Relaxed surfaces of ZrCdCu2 (Fm-3m)

Miller indices refer to the conventional cell with roughly a = 6.3 Å. A slab's termination, or an adsorbate's site, needn't be the most stable one. Unless it was free, the lattice is the bulk crystal's, which may come from another functional.

A (110) slab (7 Cd, 14 Cu and 7 Zr atoms), relaxed in r2SCAN:
28
Lattice="4.4907 0 0 0 6.3508 0 0 0 28.4721" pbc="T T F"
Zr 0 0 7.503
Cd 0 3.175 7.509
Cu 2.245 1.455 7.578
Cu 2.245 4.895 7.578
Cu 0 1.537 9.71
Zr 2.245 3.175 9.672
Cu 0 4.814 9.71
Cd 2.245 0 9.847
Cd 0 3.175 11.943
Zr 0 0 12.012
Cu 2.245 1.623 11.999
Cu 2.245 4.728 11.999
Cd 2.245 0 14.236
Cu 0 1.618 14.236
Zr 2.245 3.175 14.236
Cu 0 4.733 14.236
Zr 0 0 16.461
Cu 2.245 1.623 16.473
Cd 0 3.175 16.529
Cu 2.245 4.728 16.473
Cd 2.245 0 18.626
Cu 0 1.537 18.762
Zr 2.245 3.175 18.8
Cu 0 4.814 18.762
Cu 2.245 1.455 20.895
Cu 2.245 4.895 20.895
Zr 0 0 20.969
Cd 0 3.175 20.963

A (111) slab (8 Cd, 16 Cu and 8 Zr atoms), relaxed in r2SCAN:
32
Lattice="4.4907 0 0 0 7.7781 0 0 0 29.6665" pbc="T T F"
Cd 0 2.606 7.614
Cu 2.245 1.236 8.536
Cu 0 5.196 8.625
Zr 2.245 3.824 9.27
Zr 0 0.028 9.392
Cu 2.245 6.44 9.856
Cu 0 2.613 10.391
Cd 2.245 1.238 11.199
Cd 0 5.224 11.235
Cu 2.245 3.83 12.008
Cu 0 0.046 12.161
Zr 2.245 6.45 12.911
Zr 0 2.616 13.047
Cu 2.245 1.236 13.881
Cu 0 5.236 14.001
Cd 2.245 3.877 14.787
Cd 0 0.012 14.879
Cu 2.245 6.431 15.666
Cu 0 2.653 15.785
Zr 2.245 1.273 16.619
Zr 0 5.218 16.755
Cu 2.245 3.843 17.505
Cu 0 0.059 17.659
Cd 2.245 6.443 18.432
Cd 0 2.651 18.468
Cu 2.245 1.276 19.275
Cu 0 5.228 19.81
Zr 2.245 3.861 20.274
Zr 0 0.065 20.397
Cu 2.245 6.472 21.041
Cu 0 2.653 21.131
Cd 2.245 1.283 22.052

A (331) slab (16 Cd, 32 Cu and 16 Zr atoms), relaxed in r2SCAN:
64
Lattice="8.9814 0 0 2.2453 9.7872 0 0 0 26.6558" pbc="T T F"
Cd 4.473 3.009 7.583
Cu 2.196 1.435 8.076
Cu 6.739 1.389 8.088
Zr 4.45 0.059 8.245
Zr 2.251 9.748 8.314
Cu 4.495 8.289 8.632
Cu 8.943 8.413 8.666
Cd 2.173 6.696 8.927
Cd 6.78 6.698 8.957
Cu 4.473 5.283 9.159
Cu 8.977 5.029 9.432
Cu 8.972 2.257 9.611
Zr 2.322 3.584 9.683
Zr 6.645 3.6 9.654
Cu 4.49 1.938 10.163
Cd 2.185 0.521 10.531
Cd 6.797 0.552 10.558
Cu 6.745 8.831 10.715
Cu 2.238 8.697 10.81
Zr 4.515 7.209 11.08
Zr 8.954 7.207 11.077
Cu 2.222 5.681 11.469
Cu 6.757 5.595 11.568
Cd 8.991 4.06 11.884
Cd 4.478 4.155 11.851
Cu 6.686 2.647 12.245
Cu 2.296 2.593 12.276
Zr 8.979 1.062 12.538
Zr 4.496 1.002 12.644
Cu 4.452 9.224 13.005
Cu 9.02 9.236 13.026
Cd 6.741 7.745 13.294
Cd 2.241 7.708 13.362
Cu 8.943 6.217 13.63
Cu 4.529 6.23 13.651
Zr 2.24 4.665 14.012
Zr 6.739 4.605 14.118
Cu 9.032 3.019 14.411
Cu 4.44 3.073 14.38
Cd 2.258 1.511 14.804
Cd 6.727 1.606 14.771
Cu 8.961 0.072 15.087
Cu 6.759 9.773 15.187
Zr 4.466 8.245 15.576
Zr 9.009 8.246 15.579
Cu 6.743 6.757 15.845
Cu 2.237 6.622 15.941
Cd 4.551 5.145 16.125
Cd 8.921 5.114 16.098
Cu 2.246 3.729 16.493
Zr 4.414 2.082 16.973
Zr 9.073 2.067 17.002
Cu 6.746 3.41 17.045
Cu 6.74 0.638 17.224
Cu 2.263 0.383 17.497
Cd 2.201 8.756 17.699
Cd 6.809 8.758 17.728
Cu 9.019 7.041 17.99
Cu 4.486 7.165 18.023
Zr 6.73 5.705 18.342
Zr 2.286 5.607 18.411
Cu 4.54 4.231 18.58
Cu 8.978 4.277 18.568
Cd 2.263 2.657 19.073

A (211) slab (8 Cd, 16 Cu and 8 Zr atoms), relaxed in r2SCAN:
32
Lattice="4.4907 0 0 0 10.9999 0 0 0 24.0744" pbc="T T F"
Cd 0 5.49 7.596
Zr 0 10.874 7.707
Cu 0 2.804 7.795
Cu 0 8.205 7.836
Cd 2.245 1.58 8.497
Cu 2.245 9.69 8.495
Cu 2.245 4.213 8.575
Zr 2.245 7.074 8.831
Cu 0 1.135 10.065
Zr 0 3.863 10.179
Cd 0 9.237 10.228
Cu 0 6.598 10.34
Cu 2.245 2.629 11.099
Zr 2.245 10.94 11.189
Cu 2.245 8.119 11.323
Cd 2.245 5.423 11.47
Cd 0 1.91 12.605
Cu 0 10.215 12.752
Zr 0 7.393 12.886
Cu 0 4.704 12.976
Cu 2.245 0.735 13.735
Cd 2.245 9.096 13.846
Zr 2.245 3.47 13.895
Cu 2.245 6.198 14.009
Zr 0 0.26 15.243
Cu 0 3.121 15.499
Cd 0 5.754 15.577
Cu 0 8.643 15.579
Cu 2.245 10.128 16.238
Cu 2.245 4.53 16.279
Zr 2.245 7.459 16.368
Cd 2.245 1.843 16.478

A (210) slab (16 Cd, 32 Cu and 16 Zr atoms), relaxed in r2SCAN:
64
Lattice="6.3508 0 0 0 14.2008 0 0 0 26.3606" pbc="T T F"
Cu 1.904 2.446 7.634
Cu 4.447 2.446 7.634
Cd 3.175 0.031 8.249
Zr 0 0.236 8.186
Cd 0 7.063 8.207
Zr 3.175 7.145 8.322
Cu 1.825 4.862 8.761
Cu 4.525 4.862 8.761
Cu 1.342 12.26 9.018
Cu 5.008 12.26 9.018
Cd 3.175 10.141 9.423
Cd 0 2.943 9.516
Zr 0 9.935 9.56
Zr 3.175 2.782 9.841
Cu 1.7 7.976 10.322
Cu 4.65 7.976 10.322
Cu 1.418 0.656 10.353
Cu 4.932 0.656 10.353
Zr 0 5.764 10.834
Zr 3.175 12.82 11.011
Cd 3.175 5.722 11.053
Cd 0 12.783 11.269
Cu 1.604 10.632 11.65
Cu 4.746 10.632 11.65
Cu 1.441 3.662 11.762
Cu 4.91 3.662 11.762
Cd 3.175 1.418 12.427
Zr 0 1.441 12.533
Cd 0 8.548 12.465
Zr 3.175 8.554 12.494
Cu 1.475 6.354 13.08
Cu 4.876 6.354 13.08
Cu 1.7 13.527 13.281
Cu 4.651 13.527 13.281
Zr 3.175 4.24 13.828
Cd 0 4.262 13.934
Zr 0 11.327 13.867
Cd 3.175 11.333 13.895
Cu 1.735 2.019 14.599
Cu 4.616 2.019 14.599
Cu 1.571 9.249 14.71
Cu 4.78 9.249 14.71
Cd 3.175 7.099 15.091
Zr 0 7.061 15.349
Cd 0 14.159 15.308
Zr 3.175 14.118 15.526
Cu 1.757 5.025 16.007
Cu 4.594 5.025 16.007
Cu 1.475 11.905 16.038
Cu 4.876 11.905 16.038
Zr 0 2.899 16.52
Cd 3.175 2.737 16.845
Zr 3.175 9.947 16.8
Cd 0 9.74 16.938
Cu 1.833 7.621 17.342
Cu 4.518 7.621 17.342
Cu 1.35 0.818 17.6
Cu 5.001 0.818 17.6
Zr 0 12.736 18.039
Cd 0 5.649 18.112
Zr 3.175 5.445 18.174
Cd 3.175 12.818 18.154
Cu 1.272 3.234 18.726
Cu 5.079 3.234 18.726
